Relaxed structures: Pnma CaH2(001) on Pn-3m Cu2O(111)

3 cells of CaH2(001) on 2 of Cu2O(111), with [100] along [10-1]; the film is strained by +1.9% and −2.3% in the plane and +0.4% along its normal. The learned potential PET-MAD placed the film on the substrate, for up to three pairs of terminations. DFT then relaxed up to 6 Å on each side of the interface, with the rest of the substrate held and the rest of the film rigid, and the same atoms of each slab alone.

The interface (36 Ca, 72 Cu, 72 H and 36 O atoms), relaxed in r2SCAN+rVV10:
216
Lattice="5.996 0 0 0 10.3853 0 0 0 53.76" pbc="T T F"
O 2.999 1.243 6.604
O 0.001 6.436 6.604
Cu 1.519 0.443 7.258
Cu 4.487 0.474 7.275
Cu 2.973 2.923 7.27
Cu 4.517 5.636 7.258
Cu 1.489 5.667 7.275
Cu 5.971 8.116 7.27
Cu 0.066 2.376 7.487
Cu 3.064 7.569 7.487
O 2.997 4.707 7.761
O 5.995 9.9 7.761
O 5.98 3.453 9.05
O 2.982 8.646 9.05
Cu 3.002 4.97 9.599
Cu 5.988 5.177 9.628
Cu 0.004 10.162 9.599
Cu 2.99 10.37 9.628
Cu 1.473 2.617 9.722
Cu 4.5 2.603 9.715
Cu 1.502 7.796 9.715
Cu 4.471 7.809 9.722
O 2.985 1.713 10.235
O 5.983 6.906 10.235
O 0 0 11.434
O 2.998 5.193 11.434
Cu 0 1.731 12.046
Cu 2.998 1.731 12.046
Cu 1.499 4.327 12.046
Cu 4.497 4.327 12.046
Cu 0 6.923 12.046
Cu 2.998 6.923 12.046
Cu 1.499 9.52 12.046
Cu 4.497 9.52 12.046
O 0 3.462 12.658
O 2.998 8.654 12.658
O 2.998 1.731 13.881
O 0 6.923 13.881
Cu 1.499 0.865 14.493
Cu 4.497 0.865 14.493
Cu 0 3.462 14.493
Cu 2.998 3.462 14.493
Cu 1.499 6.058 14.493
Cu 4.497 6.058 14.493
Cu 0 8.654 14.493
Cu 2.998 8.654 14.493
O 0 0 15.105
O 2.998 5.193 15.105
O 0 3.462 16.329
O 2.998 8.654 16.329
Cu 0 0 16.941
Cu 2.998 0 16.941
Cu 1.499 2.596 16.941
Cu 4.497 2.596 16.941
Cu 0 5.193 16.941
Cu 2.998 5.193 16.941
Cu 1.499 7.789 16.941
Cu 4.497 7.789 16.941
O 2.998 1.731 17.553
O 0 6.923 17.553
O 0 0 18.777
O 2.998 5.193 18.777
Cu 0 1.731 19.389
Cu 2.998 1.731 19.389
Cu 1.499 4.327 19.389
Cu 4.497 4.327 19.389
Cu 0 6.923 19.389
Cu 2.998 6.923 19.389
Cu 1.499 9.52 19.389
Cu 4.497 9.52 19.389
O 0 3.462 20.001
O 2.998 8.654 20.001
O 2.998 1.731 21.225
O 0 6.923 21.225
Cu 1.499 0.865 21.837
Cu 4.497 0.865 21.837
Cu 0 3.462 21.837
Cu 2.998 3.462 21.837
Cu 1.499 6.058 21.837
Cu 4.497 6.058 21.837
Cu 0 8.654 21.837
Cu 2.998 8.654 21.837
O 2.999 5.186 22.427
O 5.995 0.002 22.507
O 5.984 3.313 23.643
O 2.989 8.854 23.658
Cu 1.494 7.771 23.817
Cu 5.95 5.106 24.134
Cu 4.466 7.858 24.099
Cu 1.565 2.555 24.318
Cu 4.422 2.556 24.349
Cu 3.039 5.395 24.253
Cu 5.95 10.32 24.376
O 5.974 6.915 24.529
Cu 3.002 0.08 24.574
O 2.986 1.784 25.258
O 3.044 5.637 26.06
Cu 0.667 7.745 26.054
Cu 0.009 1.768 26.22
O 5.937 10.309 26.231
Cu 1.563 4.569 26.291
Cu 4.302 8.997 26.307
Cu 4.496 4.551 26.45
O 0.072 3.567 26.639
Cu 1.986 9.819 26.846
Cu 3.048 2.02 27.263
Cu 2.686 7.196 27.293
H 1.344 8.242 27.367
O 4.299 8.248 28.108
H 4.272 1.516 28.258
H 2.257 2.904 28.447
H 4.425 4.834 28.411
H 2.131 10.313 28.384
Ca 5.659 10.041 28.528
Ca 5.779 6.618 28.602
H 2.166 6.527 28.727
Ca 5.86 3.13 28.774
H 0.502 1.306 29.822
H 0.616 4.886 29.802
H 0.56 8.384 29.782
Ca 2.842 8.352 29.933
Ca 2.829 4.838 30.014
Ca 2.742 1.374 30.123
H 4.408 10.103 30.496
H 4.458 3.09 30.608
H 4.537 6.589 30.561
H 1.532 3.093 31.381
H 1.536 6.579 31.475
H 1.561 10.078 31.475
Ca 5.766 1.378 31.921
Ca 5.797 4.875 31.902
Ca 5.816 8.309 31.889
H 3.517 8.322 32.147
H 3.512 1.392 32.213
H 3.506 4.854 32.169
H 5.217 10.031 33.148
H 5.227 3.132 33.152
H 5.219 6.59 33.157
Ca 2.946 3.125 33.429
Ca 2.946 6.587 33.429
Ca 2.946 10.049 33.429
H 1.208 1.387 33.825
H 1.208 4.849 33.825
H 1.208 8.311 33.825
H 4.204 1.389 34.861
H 4.204 4.851 34.861
H 4.204 8.313 34.861
Ca 5.942 3.128 35.26
Ca 5.942 6.59 35.26
Ca 5.942 10.051 35.26
H 2.228 3.119 35.553
H 2.228 6.58 35.553
H 2.228 10.042 35.553
H 0.529 1.397 36.531
H 0.529 4.859 36.531
H 0.529 8.32 36.531
Ca 2.81 1.389 36.825
Ca 2.81 4.851 36.825
Ca 2.81 8.313 36.825
H 4.549 3.128 37.225
H 4.549 6.59 37.225
H 4.549 10.052 37.225
H 1.551 3.127 38.257
H 1.551 6.589 38.257
H 1.551 10.051 38.257
Ca 5.81 1.389 38.657
Ca 5.81 4.851 38.657
Ca 5.81 8.312 38.657
H 3.528 1.395 38.949
H 3.528 4.857 38.949
H 3.528 8.319 38.949
H 5.226 3.121 39.93
H 5.226 6.582 39.93
H 5.226 10.044 39.93
Ca 2.946 3.125 40.222
Ca 2.946 6.587 40.222
Ca 2.946 10.049 40.222
H 1.208 1.387 40.618
H 1.208 4.849 40.618
H 1.208 8.311 40.618
H 4.204 1.389 41.654
H 4.204 4.851 41.654
H 4.204 8.313 41.654
Ca 5.942 3.128 42.054
Ca 5.942 6.59 42.054
Ca 5.942 10.051 42.054
H 2.228 3.119 42.346
H 2.228 6.58 42.346
H 2.228 10.042 42.346
H 0.528 1.395 43.301
H 0.528 4.857 43.301
H 0.528 8.319 43.301
Ca 2.816 1.391 43.566
Ca 2.816 4.852 43.566
Ca 2.816 8.314 43.566
H 4.545 3.124 43.995
H 4.545 6.585 43.995
H 4.545 10.047 43.995
H 1.541 3.123 44.927
H 1.541 6.584 44.927
H 1.541 10.046 44.927
Ca 5.843 1.391 45.502
Ca 5.843 4.853 45.502
Ca 5.843 8.315 45.502
H 3.591 1.391 45.62
H 3.591 4.853 45.62
H 3.591 8.314 45.62
Ca 2.886 3.122 46.774
H 5.133 3.122 46.791
Ca 2.886 6.584 46.774
H 5.133 6.584 46.791
Ca 2.886 10.046 46.774
H 5.133 10.045 46.791
H 1.601 1.388 47.23
H 1.601 4.85 47.23
H 1.601 8.312 47.23

The strained slab of Pnma CaH2(001) alone (36 Ca and 72 H atoms), relaxed in r2SCAN+rVV10:
108
Lattice="5.996 0 0 0 10.3853 0 0 0 32" pbc="T T F"
H 4.56 1.377 6.499
H 4.56 4.84 6.5
H 4.56 8.301 6.499
H 2.111 3.109 6.929
H 2.111 6.57 6.928
H 2.111 10.032 6.928
Ca 5.865 3.109 6.965
Ca 5.865 6.571 6.965
Ca 5.865 10.032 6.965
H 0.564 1.378 8.101
H 0.564 4.839 8.101
H 0.564 8.301 8.101
Ca 2.82 1.378 8.229
Ca 2.82 4.84 8.229
Ca 2.821 8.301 8.229
H 4.523 3.109 8.796
H 4.523 6.571 8.796
H 4.523 10.033 8.796
H 1.528 3.109 9.717
H 1.528 6.571 9.717
H 1.528 10.033 9.717
Ca 5.797 1.378 10.183
Ca 5.797 4.84 10.183
Ca 5.797 8.302 10.183
H 3.507 1.38 10.408
H 3.507 4.842 10.408
H 3.507 8.304 10.408
H 5.207 3.109 11.415
H 5.207 6.571 11.415
H 5.207 10.033 11.415
Ca 2.936 3.112 11.679
Ca 2.936 6.574 11.679
Ca 2.936 10.036 11.679
H 1.199 1.375 12.075
H 1.199 4.836 12.075
H 1.199 8.298 12.075
H 4.194 1.376 13.111
H 4.194 4.838 13.111
H 4.194 8.3 13.111
Ca 5.933 3.115 13.511
Ca 5.933 6.577 13.511
Ca 5.933 10.039 13.511
H 2.219 3.106 13.803
H 2.219 6.567 13.803
H 2.219 10.029 13.803
H 0.519 1.384 14.782
H 0.519 4.846 14.782
H 0.519 8.307 14.782
Ca 2.8 1.376 15.076
Ca 2.8 4.838 15.076
Ca 2.8 8.3 15.076
H 4.539 3.115 15.475
H 4.539 6.577 15.475
H 4.539 10.039 15.475
H 1.541 3.114 16.508
H 1.541 6.576 16.508
H 1.541 10.038 16.508
Ca 5.8 1.376 16.907
Ca 5.8 4.838 16.907
Ca 5.8 8.3 16.907
H 3.518 1.382 17.199
H 3.518 4.844 17.199
H 3.518 8.306 17.199
H 5.216 3.108 18.18
H 5.216 6.569 18.18
H 5.216 10.031 18.18
Ca 2.936 3.112 18.473
Ca 2.936 6.574 18.473
Ca 2.936 10.036 18.473
H 1.199 1.375 18.869
H 1.199 4.836 18.869
H 1.199 8.298 18.869
H 4.194 1.376 19.904
H 4.194 4.838 19.904
H 4.194 8.3 19.904
Ca 5.933 3.115 20.304
Ca 5.933 6.577 20.304
Ca 5.933 10.039 20.304
H 2.219 3.106 20.596
H 2.219 6.567 20.596
H 2.219 10.029 20.596
H 0.518 1.382 21.551
H 0.518 4.844 21.551
H 0.518 8.306 21.551
Ca 2.806 1.378 21.816
Ca 2.806 4.839 21.816
Ca 2.806 8.301 21.816
H 4.535 3.111 22.245
H 4.535 6.572 22.245
H 4.535 10.034 22.245
H 1.531 3.11 23.177
H 1.531 6.571 23.177
H 1.531 10.033 23.177
Ca 5.833 1.378 23.753
Ca 5.833 4.84 23.753
Ca 5.833 8.302 23.753
H 3.581 1.378 23.87
H 3.581 4.84 23.87
H 3.581 8.302 23.87
Ca 2.877 3.109 25.024
H 5.123 3.109 25.042
Ca 2.877 6.571 25.024
H 5.123 6.571 25.042
Ca 2.877 10.033 25.024
H 5.123 10.032 25.042
H 1.591 1.375 25.48
H 1.591 4.837 25.48
H 1.591 8.299 25.48
